Relaxed structures from a DFT study of interstitial H in amorphous In-Ga-Zn oxide (In:Ga:Zn = 5:1:3)

They can include metastable forms and reference structures, such as a clean host or a free molecule. Learned potentials proposed many of the starting structures, and made any amorphous part.

A periodic cell (Ga8HIn40O96Zn24, charge +1), relaxed in r2SCAN:
169
Lattice="12.9704 0 0 0 12.9704 0 0 0 12.9704" pbc="T T T"
O 5.761 4.299 0.046
O 10.799 7.065 0.027
O 10.371 2.769 0.215
O 0.322 4.534 0.201
In 11.174 4.958 0.489
O 10.566 10.073 0.513
Zn 12.193 11.232 0.452
Zn 4.096 4.379 0.938
O 2.982 6.032 0.994
O 11.003 12.819 0.959
O 7.534 1.597 1.051
In 1.127 2.729 1.109
In 7.486 4.29 1.088
In 4.123 7.804 1.132
O 2.315 0.707 1.165
Zn 4.359 0.774 1.18
O 5.908 8.967 1.262
In 2.856 11.171 1.285
O 2.644 9.149 1.534
O 4.809 11.853 1.551
Zn 9.36 2.088 1.692
Zn 7.519 7.87 1.65
O 0.703 11.258 1.768
In 6.59 10.784 2.015
In 0.614 9.014 2.104
Ga 10.224 9.739 2.221
O 7.395 6.094 2.29
O 10.591 5.384 2.453
O 8.449 9.339 2.648
O 12.883 1.796 2.653
O 8.146 3.406 2.791
In 11.429 0.225 2.874
O 1.802 3.806 2.906
O 4.452 4.421 2.851
O 0.734 7.043 2.868
In 1.396 0.155 3.05
O 4.956 1.414 2.965
Zn 7.011 1.658 3.018
O 11.576 8.791 3.048
In 2.455 5.845 3.109
O 7.038 12.54 3.125
O 4.353 7.132 3.176
O 9.696 1.199 3.409
Zn 5.773 5.726 3.414
O 10.428 11.223 3.358
O 2.957 11.81 3.48
In 11.807 6.572 3.728
In 3.557 2.77 3.763
In 8.876 5.182 3.807
In 4.917 12.419 3.891
O 5.609 10.368 4.051
In 8.752 12.265 4.162
O 0.896 9.701 4.316
O 12.776 12.448 4.293
O 2.037 1.528 4.517
In 0.392 2.972 4.47
In 4.862 8.485 4.665
In 8.675 8.808 4.722
O 12.241 4.7 4.777
O 9.764 6.938 4.787
In 11.95 10.433 4.754
O 6.905 5.052 4.865
O 6.875 7.885 4.909
Zn 2.296 10.933 5.035
O 7.512 1.658 5.17
O 2.222 6.219 5.215
H 10.703 4.227 5.28
O 9.738 3.967 5.359
In 9.783 1.882 5.546
In 1.433 8.112 5.527
O 8.081 10.721 5.497
O 4.395 3.066 5.649
O 12.506 7.215 5.749
O 3.322 9.414 5.723
O 10.04 12.778 5.69
O 10.367 9.472 5.882
O 11.966 1.996 5.963
In 6.421 3.303 5.961
Zn 6.216 10.752 6.002
O 5.234 12.544 6.007
In 0.045 0.227 6.312
O 1.429 3.611 6.287
In 6.738 6.518 6.476
O 4.735 7.206 6.467
Zn 10.754 7.611 6.509
O 1.948 12.183 6.496
In 0.188 5.293 6.6
Zn 6.883 0.473 6.72
O 12.336 11.214 6.729
Ga 3.041 3.049 6.891
Zn 3.251 6.071 6.859
In 9.691 11.198 6.972
Zn 3.711 12.712 7.401
O 1.561 8.851 7.527
O 6.77 4.696 7.566
O 5.785 9.979 7.725
O 9.614 1.903 7.75
O 6.688 2.094 7.826
O 2.969 1.569 7.939
In 3.772 9.181 7.865
O 7.932 12.228 7.865
O 3.575 4.504 7.985
In 1.031 10.854 7.959
O 11.885 4.527 8.124
O 1.437 6.223 8.082
O 7.807 7.395 8.06
Zn 8.234 3.244 8.23
In 11.59 2.489 8.286
O 0.106 0.947 8.429
O 10.851 7.601 8.372
O 2.994 11.022 8.717
O 10.531 11.885 8.683
Zn 5.225 4.655 8.842
Zn 6.477 8.476 8.907
O 4.948 12.794 9.005
Ga 1.639 1.643 9.204
O 4.674 7.789 9.177
In 0.695 7.912 9.215
Zn 2.096 4.885 9.345
In 6.579 11.357 9.276
In 9.212 0.371 9.406
O 9.187 4.412 9.361
Zn 7.885 5.899 9.364
Zn 9.422 8.496 9.432
Zn 5.866 1.449 9.462
In 11.008 5.822 9.566
O 0.249 10.083 9.746
O 1.15 3.295 9.844
O 7.771 9.622 10.102
O 7.289 0.189 10.34
O 10.617 1.819 10.298
O 4.856 2.933 10.345
O 6.255 5.38 10.261
In 11.544 11.178 10.284
O 9.249 6.837 10.469
O 2.282 8.484 10.493
In 3.709 11.919 10.515
O 2.54 0.885 10.705
O 12.47 7.073 10.652
Ga 3.722 7.374 10.706
O 5.296 10.64 10.818
O 2.889 5.724 10.891
O 10.581 9.373 10.918
O 7.558 2.673 11.331
In 9.487 3.452 11.257
Ga 6.195 3.893 11.3
O 11.315 4.537 11.27
O 9.846 12.282 11.291
Zn 12.945 3.498 11.358
Zn 1.414 9.844 11.528
Ga 3.696 2.133 11.573
O 12.64 12.19 11.731
Ga 11.764 8.236 11.945
O 4.795 7.806 12.12
In 6.252 9.329 12.059
In 9.084 10.457 12.076
O 2.46 11.393 12.137
Zn 1.337 0.163 12.247
In 11.234 0.902 12.19
O 4.895 0.894 12.305
Ga 9.102 6.886 12.266
In 7.04 0.533 12.364
O 0.201 1.826 12.381
Zn 1.896 5.407 12.473
O 8.854 5.095 12.719
O 8.084 8.338 12.746
O 2.914 3.227 12.836
O 0.108 9.172 12.85
O 7.333 11.249 12.964

A periodic cell (Ga8HIn40O96Zn24, charge +1), relaxed in HSE06:
169
Lattice="12.9704 0 0 0 12.9704 0 0 0 12.9704" pbc="T T T"
O 10.817 7.058 0.013
O 5.777 4.296 0.053
O 10.379 2.769 0.199
O 0.322 4.529 0.198
In 11.177 4.956 0.48
O 10.564 10.097 0.537
Zn 12.2 11.24 0.46
Zn 4.105 4.385 0.943
O 3.003 6.048 1.006
O 11.052 12.845 0.966
O 7.567 1.447 1.077
In 1.131 2.731 1.107
In 7.491 4.392 1.085
In 4.13 7.826 1.137
O 2.302 0.707 1.179
Zn 4.347 0.757 1.193
O 5.913 8.977 1.255
In 2.837 11.163 1.294
O 2.637 9.147 1.531
O 4.781 11.837 1.566
Zn 9.338 2.08 1.66
Zn 7.535 7.907 1.654
O 0.711 11.236 1.777
In 6.563 10.79 2.012
In 0.613 9.005 2.106
Ga 10.241 9.748 2.239
O 7.404 6.131 2.307
O 10.605 5.387 2.444
O 12.901 1.808 2.659
O 8.136 3.418 2.725
O 8.47 9.353 2.667
O 0.723 7.032 2.844
In 11.438 0.254 2.879
O 1.82 3.815 2.898
O 4.461 4.422 2.857
O 4.946 1.399 2.982
Zn 7.007 1.634 2.998
O 11.592 8.8 3.05
In 1.408 0.169 3.061
In 2.455 5.859 3.104
O 4.363 7.146 3.173
O 7.023 12.498 3.161
O 9.696 1.193 3.402
Zn 5.774 5.733 3.426
O 10.45 11.239 3.363
O 2.949 11.818 3.496
In 11.814 6.568 3.725
In 3.567 2.778 3.761
In 8.891 5.174 3.79
In 4.908 12.406 3.902
O 5.579 10.35 4.062
In 8.763 12.25 4.141
O 0.886 9.687 4.348
O 12.784 12.465 4.283
O 2.043 1.549 4.513
In 0.407 2.987 4.461
In 4.866 8.463 4.69
In 8.684 8.807 4.723
O 12.254 4.699 4.774
O 9.77 6.941 4.762
In 11.959 10.457 4.757
O 6.933 5.043 4.855
O 6.889 7.904 4.943
Zn 2.304 10.91 5.041
O 7.514 1.68 5.165
H 10.732 4.207 5.223
O 2.237 6.255 5.192
O 9.77 3.947 5.303
In 9.787 1.876 5.53
O 8.089 10.719 5.492
O 4.396 3.077 5.645
In 1.42 8.109 5.559
O 10.004 12.785 5.686
O 12.509 7.192 5.754
O 3.326 9.388 5.751
O 11.976 1.985 5.945
In 6.418 3.301 5.945
O 10.375 9.491 5.873
Zn 6.222 10.75 5.994
O 5.237 12.546 6.003
In 0.076 0.242 6.301
O 1.442 3.64 6.267
O 4.764 7.15 6.437
In 6.755 6.499 6.465
Zn 10.762 7.626 6.498
O 1.947 12.173 6.503
In 0.17 5.28 6.612
Zn 6.889 0.479 6.714
O 12.338 11.254 6.722
Zn 3.255 6.061 6.84
Ga 3.039 3.059 6.885
In 9.675 11.211 6.957
Zn 3.71 12.726 7.399
O 6.784 4.673 7.538
O 1.542 8.867 7.539
O 9.621 1.893 7.738
O 5.762 9.996 7.726
O 6.679 2.095 7.823
O 2.955 1.581 7.927
In 3.75 9.229 7.882
O 7.92 12.223 7.873
O 3.58 4.502 7.985
In 1.006 10.86 7.962
O 11.877 4.508 8.128
O 1.426 6.227 8.071
O 7.763 7.367 8.069
Zn 8.241 3.235 8.216
In 11.576 2.478 8.27
O 0.112 0.982 8.417
O 10.781 7.569 8.358
O 2.957 11.032 8.738
O 10.488 11.827 8.699
Zn 5.251 4.607 8.821
Zn 6.446 8.477 8.88
O 4.935 12.781 9.014
Ga 1.643 1.661 9.208
O 4.627 7.821 9.165
In 0.725 7.911 9.227
Zn 2.114 4.901 9.347
In 6.569 11.355 9.28
In 9.215 0.346 9.412
O 9.182 4.393 9.371
Zn 7.883 5.885 9.372
Zn 9.394 8.483 9.448
Zn 5.862 1.432 9.451
In 10.995 5.818 9.556
O 0.225 10.087 9.737
O 1.177 3.307 9.861
O 7.729 9.607 10.101
O 7.296 0.187 10.341
O 10.602 1.798 10.296
O 6.256 5.34 10.253
In 11.524 11.16 10.297
O 4.869 2.911 10.363
O 9.245 6.821 10.473
O 2.27 8.507 10.51
In 3.7 11.91 10.518
O 12.453 7.089 10.612
O 2.546 0.888 10.704
Ga 3.713 7.403 10.712
O 5.296 10.663 10.831
O 2.858 5.769 10.9
O 10.561 9.37 10.939
In 9.496 3.444 11.259
Ga 6.204 3.872 11.311
O 11.314 4.539 11.259
O 9.847 12.27 11.302
O 7.575 2.67 11.387
Zn 12.947 3.499 11.359
Zn 1.39 9.867 11.532
Ga 3.702 2.123 11.586
O 12.632 12.185 11.72
Ga 11.769 8.23 11.93
In 6.263 9.341 12.05
O 4.789 7.839 12.121
In 9.092 10.462 12.112
O 2.459 11.404 12.145
Zn 1.33 0.165 12.24
In 11.239 0.899 12.186
O 4.904 0.901 12.327
Ga 9.12 6.898 12.263
In 7.035 0.524 12.354
O 0.2 1.826 12.385
Zn 1.896 5.436 12.5
O 8.875 5.111 12.72
O 8.092 8.336 12.745
O 0.099 9.163 12.848
O 2.927 3.214 12.853
O 7.327 11.219 12.963

A periodic cell (Ga8HIn40O96Zn24, charge -1), relaxed in r2SCAN:
169
Lattice="12.9704 0 0 0 12.9704 0 0 0 12.9704" pbc="T T T"
O 2.988 2.96 0.025
O 10.892 7.06 0.121
O 7.272 11.108 0.07
O 10.318 2.688 0.177
O 0.32 4.538 0.177
In 11.19 4.894 0.492
Zn 12.207 11.211 0.497
O 10.548 10.058 0.594
In 7.304 4.258 0.695
Zn 3.849 4.567 0.68
O 2.738 6.186 0.896
O 7.51 1.217 0.998
O 11.016 12.789 1.006
In 1.111 2.738 1.115
In 4.097 7.812 1.129
O 2.242 0.515 1.17
Zn 4.249 0.674 1.156
O 5.916 8.869 1.216
In 2.775 11.132 1.303
Zn 9.217 1.989 1.586
Zn 7.542 7.797 1.59
O 2.601 9.118 1.612
O 4.756 11.749 1.591
O 0.645 11.206 1.883
O 7.325 5.995 2.05
In 6.521 10.631 2.108
In 0.569 9.004 2.206
Ga 10.158 9.819 2.306
O 7.883 3.314 2.446
O 10.634 5.184 2.47
O 4.335 4.446 2.623
O 12.904 1.766 2.67
O 8.384 9.294 2.659
O 0.555 6.999 2.831
In 11.387 0.245 2.92
O 4.855 1.348 2.897
Zn 6.856 1.559 2.866
O 1.764 3.825 2.891
In 2.356 5.887 3.035
In 1.39 0.11 3.109
O 6.939 12.406 3.135
Zn 5.711 5.646 3.215
O 4.367 7.128 3.183
O 11.492 8.86 3.173
O 9.701 1.321 3.395
In 8.781 4.962 3.493
O 10.303 11.275 3.474
O 2.925 11.733 3.561
In 3.591 2.827 3.709
In 11.676 6.493 3.814
In 4.882 12.345 3.897
O 5.566 10.157 4.124
O 12.736 12.432 4.314
In 8.631 12.503 4.251
O 0.881 9.66 4.412
O 2.089 1.538 4.491
In 0.45 2.992 4.469
O 9.462 6.861 4.451
O 6.883 5.182 4.645
In 8.679 8.897 4.742
O 12.285 4.684 4.796
In 11.913 10.413 4.791
In 4.961 8.196 4.898
O 7.363 1.432 5.008
O 2.26 6.298 5.127
Zn 2.408 10.767 5.117
O 8.973 3.848 5.403
O 8.091 10.822 5.504
In 9.897 2.033 5.551
O 4.554 3.111 5.553
O 7.025 8.025 5.595
In 1.374 8.081 5.649
In 6.693 3.368 5.734
O 10.035 12.909 5.719
O 12.429 7.182 5.784
O 3.372 9.217 5.891
O 12.033 2.027 5.975
O 10.335 9.388 6.036
Zn 6.191 10.685 5.983
O 5.162 12.464 6.007
O 1.575 3.669 6.237
In 8.135 6.245 6.202
In 0.066 0.227 6.288
O 1.905 12.095 6.498
In 0.142 5.211 6.646
O 4.912 6.845 6.611
Zn 6.771 0.486 6.704
Ga 3.215 3.09 6.836
Zn 3.158 6.051 6.816
O 12.227 11.259 6.75
Zn 10.911 7.692 6.897
H 9.861 6.345 6.998
In 9.69 11.282 6.957
O 7.14 4.809 7.364
Zn 3.668 12.681 7.408
O 1.424 8.913 7.589
O 6.695 2.165 7.724
O 5.668 9.962 7.718
O 9.636 1.885 7.771
Zn 6.184 8.049 7.783
O 2.999 1.58 7.856
O 7.877 12.242 7.892
O 3.709 4.503 7.968
O 1.476 6.176 8.047
In 0.898 10.902 8.034
Zn 8.291 3.29 8.106
Zn 5.412 5.419 8.125
O 11.9 4.386 8.162
In 3.57 9.282 8.151
O 7.964 7.551 8.263
O 0.156 0.897 8.431
In 11.588 2.373 8.38
O 11.612 7.454 8.673
O 10.47 11.845 8.747
O 2.862 11.164 8.818
O 4.961 12.783 8.976
Ga 1.698 1.663 9.148
O 4.594 7.698 9.055
In 6.539 11.279 9.246
Zn 5.817 1.508 9.334
Zn 2.3 4.851 9.344
In 0.642 7.815 9.267
In 9.149 0.345 9.439
O 9.171 4.393 9.403
Zn 7.911 5.926 9.406
In 11.013 5.682 9.569
Zn 9.02 8.539 9.661
O 1.228 3.304 9.822
O 0.191 10.072 9.817
O 6.137 5.477 9.934
O 10.56 1.784 10.325
O 2.384 8.591 10.302
O 7.244 0.365 10.362
O 4.782 2.829 10.378
O 7.839 9.901 10.397
In 11.468 11.119 10.36
O 9.378 6.813 10.486
Ga 3.737 7.344 10.646
In 3.733 12.007 10.599
O 2.486 0.868 10.684
O 5.273 10.678 10.831
O 2.81 5.777 10.95
O 10.607 9.265 10.985
Ga 5.924 4.108 11.079
O 11.351 4.472 11.246
O 0.015 7.008 11.16
In 9.44 3.437 11.283
Zn 0.079 3.505 11.356
O 9.802 12.267 11.353
Zn 1.426 9.828 11.47
Ga 3.689 2.028 11.6
O 7.41 3.147 11.699
O 12.59 12.189 11.757
Ga 11.858 8.232 12.05
In 6.262 9.302 12.003
O 4.73 7.87 12.08
O 4.766 0.611 12.24
In 11.207 0.879 12.225
In 9.083 10.43 12.152
O 2.425 11.363 12.15
Zn 1.295 0.134 12.254
Zn 1.391 6.039 12.326
Ga 9.23 6.89 12.305
In 6.885 0.17 12.383
O 0.187 1.824 12.392
O 8.122 8.284 12.711
O 5.518 4.732 12.766
O 9.019 5.123 12.778
O 0.138 9.283 12.912

A periodic cell (Ga8HIn40O96Zn24, charge -1), relaxed in HSE06:
169
Lattice="12.9704 0 0 0 12.9704 0 0 0 12.9704" pbc="T T T"
O 2.986 2.957 0.031
O 10.894 7.062 0.109
O 7.271 11.092 0.081
O 10.319 2.684 0.162
O 0.308 4.543 0.181
In 11.185 4.906 0.486
Zn 12.204 11.212 0.499
O 10.523 10.086 0.604
In 7.319 4.301 0.685
Zn 3.861 4.561 0.697
O 2.752 6.194 0.917
O 7.519 1.162 0.998
O 11.051 12.81 1.01
In 1.109 2.752 1.114
In 4.091 7.829 1.145
O 2.239 0.495 1.175
Zn 4.24 0.651 1.169
O 5.919 8.866 1.222
In 2.759 11.131 1.303
Zn 9.207 1.977 1.566
Zn 7.556 7.808 1.589
O 2.592 9.123 1.62
O 4.739 11.724 1.603
O 0.65 11.197 1.89
O 7.344 6.002 2.054
In 6.503 10.618 2.122
In 0.565 9.011 2.222
Ga 10.16 9.842 2.315
O 7.89 3.318 2.405
O 10.642 5.182 2.468
O 4.348 4.44 2.634
O 12.926 1.773 2.668
O 8.397 9.298 2.675
Zn 6.852 1.546 2.848
O 0.551 7.01 2.847
In 11.402 0.264 2.919
O 4.851 1.335 2.903
O 1.778 3.837 2.883
In 2.352 5.895 3.037
In 1.402 0.12 3.112
O 6.933 12.375 3.147
Zn 5.726 5.648 3.212
O 4.388 7.135 3.187
O 11.501 8.896 3.174
O 9.708 1.308 3.389
In 8.793 4.944 3.489
O 10.308 11.298 3.478
O 2.924 11.747 3.575
In 3.61 2.83 3.708
In 11.684 6.468 3.822
In 4.881 12.34 3.903
O 5.55 10.149 4.133
In 8.631 12.504 4.238
O 12.743 12.446 4.305
O 0.866 9.657 4.438
O 2.105 1.557 4.471
In 0.473 2.997 4.458
O 9.473 6.85 4.45
O 6.905 5.159 4.635
In 8.691 8.893 4.744
O 12.307 4.676 4.799
In 11.909 10.437 4.788
In 4.954 8.19 4.91
O 7.325 1.423 4.98
O 2.301 6.345 5.109
Zn 2.4 10.762 5.117
O 8.985 3.798 5.369
In 9.94 2.021 5.543
O 8.098 10.82 5.499
O 4.563 3.116 5.551
O 7.028 8.018 5.555
In 6.714 3.347 5.712
In 1.354 8.074 5.654
O 10.002 12.911 5.723
O 12.43 7.153 5.785
O 12.057 2.006 5.931
O 3.371 9.212 5.9
O 10.337 9.402 6.033
Zn 6.195 10.681 5.981
O 5.159 12.458 6.004
O 1.592 3.693 6.212
In 8.104 6.259 6.179
In 0.075 0.225 6.289
O 1.897 12.093 6.51
O 4.927 6.846 6.635
Zn 6.768 0.488 6.697
In 0.133 5.19 6.659
O 12.233 11.277 6.744
Ga 3.216 3.089 6.822
Zn 3.161 6.05 6.812
Zn 10.915 7.696 6.888
H 9.815 6.35 6.995
In 9.668 11.29 6.95
O 7.164 4.79 7.33
Zn 3.668 12.691 7.409
O 1.417 8.906 7.587
O 6.709 2.161 7.723
O 5.668 9.968 7.723
O 2.984 1.588 7.846
O 9.661 1.869 7.766
Zn 6.15 8.043 7.829
O 7.863 12.236 7.906
O 3.705 4.497 7.958
O 1.469 6.171 8.038
In 0.893 10.886 8.023
Zn 8.319 3.279 8.079
Zn 5.431 5.35 8.095
In 3.563 9.297 8.123
O 11.896 4.36 8.163
O 7.936 7.545 8.263
O 0.155 0.93 8.425
In 11.577 2.362 8.41
O 11.63 7.412 8.659
O 2.856 11.154 8.815
O 10.435 11.803 8.752
O 4.954 12.784 8.989
O 4.562 7.754 9.076
Ga 1.701 1.677 9.153
In 6.523 11.281 9.248
Zn 5.835 1.502 9.343
Zn 2.31 4.863 9.348
In 0.639 7.805 9.266
O 9.179 4.378 9.402
Zn 7.917 5.909 9.386
In 9.148 0.319 9.451
In 11 5.666 9.555
Zn 8.967 8.532 9.673
O 1.243 3.311 9.835
O 0.168 10.087 9.795
O 6.141 5.452 9.906
O 10.546 1.77 10.331
O 2.341 8.6 10.314
O 7.259 0.368 10.384
O 4.802 2.819 10.405
O 7.819 9.905 10.412
In 11.455 11.113 10.363
O 9.376 6.809 10.473
In 3.72 11.997 10.591
O 2.496 0.871 10.682
Ga 3.71 7.387 10.659
O 2.806 5.808 10.949
O 5.292 10.727 10.864
O 10.604 9.268 10.997
Ga 5.928 4.117 11.087
O 11.348 4.476 11.235
O 0.021 7.025 11.165
In 9.447 3.437 11.287
Zn 0.078 3.507 11.363
O 9.809 12.252 11.355
Zn 1.395 9.846 11.468
Ga 3.697 2.02 11.613
O 7.427 3.189 11.713
O 12.582 12.19 11.747
Ga 11.859 8.236 12.047
In 6.252 9.319 12.018
O 4.7 7.919 12.093
O 2.424 11.366 12.147
In 11.213 0.877 12.225
In 9.077 10.426 12.153
Zn 1.292 0.138 12.252
O 4.771 0.613 12.26
Zn 1.395 6.048 12.335
Ga 9.239 6.898 12.289
In 6.867 0.136 12.389
O 0.187 1.828 12.401
O 8.114 8.274 12.7
O 5.526 4.748 12.769
O 9.039 5.137 12.776
O 0.121 9.29 12.922

A periodic cell (Ga8In40O96Zn24), relaxed in r2SCAN:
168
Lattice="12.9704 0 0 0 12.9704 0 0 0 12.9704" pbc="T T T"
O 7.283 11.169 0.017
O 10.88 7.076 0.104
O 10.379 2.769 0.255
O 0.298 4.531 0.279
Zn 12.201 11.245 0.508
In 11.144 4.936 0.553
O 10.584 10.091 0.563
In 7.496 4.234 0.916
Zn 4.061 4.422 0.912
O 2.933 6.064 1.007
O 11.002 12.835 1.021
O 7.558 1.346 1.094
In 1.169 2.721 1.144
In 4.126 7.796 1.101
O 2.299 0.636 1.184
Zn 4.326 0.696 1.174
O 5.931 8.875 1.206
In 2.826 11.138 1.304
O 2.646 9.122 1.562
O 4.785 11.781 1.567
Zn 9.334 2 1.676
Zn 7.559 7.802 1.667
O 0.687 11.215 1.832
In 6.544 10.663 2.05
O 7.455 6.012 2.213
In 0.627 9.002 2.166
Ga 10.231 9.765 2.271
O 10.571 5.39 2.581
O 8.463 9.305 2.648
O 12.93 1.77 2.678
O 8.107 3.333 2.659
O 4.433 4.435 2.825
In 11.432 0.218 2.936
O 4.917 1.362 2.935
O 1.848 3.805 2.931
O 0.782 7.02 2.884
Zn 6.959 1.569 2.981
In 1.43 0.13 3.094
O 11.551 8.752 3.114
O 7.003 12.394 3.106
In 2.53 5.854 3.17
O 4.365 7.146 3.173
Zn 5.803 5.748 3.273
O 10.388 11.228 3.443
O 9.746 1.253 3.463
O 2.951 11.751 3.54
In 3.627 2.778 3.806
In 11.91 6.508 3.751
In 8.884 4.968 3.851
In 4.919 12.377 3.918
O 5.522 10.297 4.117
In 8.669 12.378 4.247
O 12.798 12.43 4.308
O 0.898 9.665 4.389
O 2.089 1.514 4.547
In 0.468 2.979 4.469
O 6.858 4.997 4.69
O 6.91 7.897 4.733
In 8.675 8.882 4.738
O 12.353 4.7 4.762
In 4.876 8.373 4.793
In 11.953 10.433 4.803
O 7.359 1.362 5.026
Zn 2.371 10.834 5.114
O 9.403 6.805 5.208
O 2.392 6.317 5.292
In 9.93 1.907 5.596
O 8.04 10.75 5.565
O 4.53 3.079 5.668
O 8.974 3.71 5.701
In 1.402 8.098 5.661
O 10.031 12.806 5.727
In 6.665 3.239 5.831
O 12.451 7.188 5.755
O 3.332 9.283 5.915
O 10.363 9.454 5.921
O 12.052 2.033 5.953
Zn 6.142 10.709 6.044
O 5.164 12.486 6.05
In 7.306 6.432 6.198
In 0.127 0.275 6.272
O 1.519 3.63 6.29
O 5.161 7.04 6.507
O 1.951 12.149 6.516
In 0.197 5.249 6.628
Zn 10.703 7.571 6.59
O 12.253 11.324 6.745
Zn 6.813 0.435 6.751
Ga 3.155 3.115 6.891
Zn 3.465 6.209 6.935
In 9.702 11.223 7.002
O 6.987 4.755 7.458
Zn 3.701 12.738 7.457
O 1.353 9.037 7.559
O 9.759 1.847 7.825
O 6.815 2.131 7.763
O 5.629 9.942 7.776
O 3.038 1.624 7.944
Zn 8.528 3.416 7.88
O 7.91 12.214 7.918
O 3.617 4.564 8.023
O 1.383 6.311 8.063
O 7.862 7.49 8.056
Zn 6.03 8.029 8.145
In 0.876 11.039 8.067
O 11.886 4.513 8.151
In 3.493 9.386 8.172
O 0.189 0.912 8.444
In 11.679 2.472 8.426
O 11.004 7.652 8.46
Zn 5.402 4.72 8.569
O 10.491 11.852 8.762
O 2.838 11.255 8.878
O 4.322 7.605 8.96
O 5.021 12.791 9.022
Ga 1.706 1.683 9.203
In 0.479 7.984 9.154
Zn 2.069 4.958 9.317
Zn 7.93 5.932 9.328
In 6.604 11.251 9.287
In 9.207 0.394 9.431
Zn 5.939 1.491 9.379
O 9.23 4.433 9.362
Zn 9.343 8.529 9.486
In 11.045 5.823 9.622
O 1.113 3.326 9.795
O 0.162 10.14 9.809
O 6.237 5.442 10.12
O 2.265 8.627 10.295
O 7.908 9.795 10.304
O 7.311 0.344 10.387
O 10.641 1.83 10.37
O 4.926 2.901 10.395
In 11.467 11.193 10.404
O 9.28 6.847 10.487
In 3.811 12.046 10.642
O 2.551 0.939 10.727
O 12.548 7.043 10.742
Ga 3.589 7.392 10.656
O 5.257 10.577 10.778
O 2.706 5.794 10.941
O 10.618 9.328 10.987
In 9.495 3.482 11.261
Ga 6.122 4.054 11.277
O 11.351 4.527 11.295
Zn 0.016 3.51 11.391
O 9.82 12.314 11.38
Zn 1.41 9.898 11.482
Ga 3.765 2.11 11.599
O 7.548 3.005 11.79
O 12.633 12.217 11.797
O 4.703 7.853 12.028
Ga 11.826 8.237 12
In 6.292 9.264 11.983
In 9.076 10.429 12.113
O 2.462 11.412 12.16
Zn 1.344 0.176 12.264
O 4.855 0.715 12.265
In 11.24 0.929 12.259
Ga 9.196 6.923 12.297
In 7.021 0.327 12.422
O 0.228 1.849 12.41
Zn 1.73 5.587 12.542
O 9.018 5.152 12.787
O 8.122 8.319 12.766
O 2.987 3.124 12.91
O 0.176 9.178 12.874
O 5.702 4.625 12.968
